Relaxed structures: Zn2PtO4

The Zn and Pt atoms of Zn2PtO4 were arranged in different patterns on the sites that they share. All patterns used one cell of 14 atoms with 6 of these sites, and the atoms and the lattice relaxed.

Zn2PtO4 (Cmmm), relaxed in r2SCAN (VASP):
{"group": "Cmmm", "cell": {"a": 6.006, "b": 8.684, "c": 3.073}, "sites": [["O", "4g", 0.2194, 0.5, 0], ["O", "4j", 0, 0.2669, 0.5], ["Pt", "2c", 0, 0.5, 0.5], ["Zn", "4e", 0.25, 0.25, 0]]}

Zn2PtO4 (Cmmm), relaxed in LDA (SIESTA):
{"group": "Cmmm", "cell": {"a": 5.91, "b": 8.608, "c": 3.042}, "sites": [["O", "4g", 0.2205, 0.5, 0], ["O", "4j", 0, 0.2675, 0.5], ["Pt", "2c", 0, 0.5, 0.5], ["Zn", "4e", 0.25, 0.25, 0]]}

Zn2PtO4 (Imma), Imma order with 62% unlike pairs, unstable to distortion according to a learned potential, relaxed in r2SCAN (VASP):
{"group": "Imma", "cell": {"a": 6.117, "b": 8.099, "c": 6.232}, "sites": [["O", "4e", 0, 0.25, 0.0471], ["O", "4e", 0, 0.25, 0.4707], ["O", "8g", 0.25, 0.004, 0.75], ["Pt", "4b", 0, 0, 0.5], ["Zn", "4a", 0, 0, 0], ["Zn", "4c", 0.25, 0.25, 0.25]]}

Zn2PtO4 (Imma), Imma order with 62% unlike pairs, unstable to distortion according to a learned potential, relaxed in PBEsol (VASP):
{"group": "Imma", "cell": {"a": 6.108, "b": 8.06, "c": 6.223}, "sites": [["O", "4e", 0, 0.25, 0.0475], ["O", "4e", 0, 0.25, 0.4719], ["O", "8g", 0.25, 0.0054, 0.75], ["Pt", "4b", 0, 0, 0.5], ["Zn", "4a", 0, 0, 0], ["Zn", "4c", 0.25, 0.25, 0.25]]}

Zn2PtO4 (Imma), Imma order with 62% unlike pairs, unstable to distortion according to a learned potential, relaxed in LDA (SIESTA):
{"group": "Imma", "cell": {"a": 6.062, "b": 8.008, "c": 6.136}, "sites": [["O", "4e", 0, 0.25, 0.0454], ["O", "4e", 0, 0.25, 0.4745], ["O", "8g", 0.25, 0.0046, 0.75], ["Pt", "4b", 0, 0, 0.5], ["Zn", "4a", 0, 0, 0], ["Zn", "4c", 0.25, 0.25, 0.25]]}

Zn2PtO4 (Imma), Imma order with 46% unlike pairs, unstable to distortion according to a learned potential, relaxed in r2SCAN (VASP):
{"group": "Imma", "cell": {"a": 6.403, "b": 6.472, "c": 7.706}, "sites": [["O", "8h", 0, 0.0489, 0.2389], ["O", "8i", 0.2078, 0.25, 0.5123], ["Pt", "4c", 0.25, 0.25, 0.25], ["Zn", "4b", 0, 0, 0.5], ["Zn", "4d", 0.25, 0.25, 0.75]]}

Zn2PtO4 (Imma), Imma order with 46% unlike pairs, unstable to distortion according to a learned potential, relaxed in PBEsol (VASP):
{"group": "Imma", "cell": {"a": 6.418, "b": 6.511, "c": 7.645}, "sites": [["O", "8h", 0, 0.0531, 0.2375], ["O", "8i", 0.2058, 0.25, 0.5124], ["Pt", "4c", 0.25, 0.25, 0.25], ["Zn", "4b", 0, 0, 0.5], ["Zn", "4d", 0.25, 0.25, 0.75]]}

Zn2PtO4 (Imma), Imma order with 46% unlike pairs, unstable to distortion according to a learned potential, relaxed in LDA (SIESTA):
{"group": "Imma", "cell": {"a": 6.325, "b": 6.34, "c": 7.642}, "sites": [["O", "8h", 0, 0.0423, 0.2391], ["O", "8i", 0.2032, 0.25, 0.514], ["Pt", "4b", 0, 0, 0.5], ["Zn", "4a", 0, 0, 0], ["Zn", "4c", 0.25, 0.25, 0.25]]}
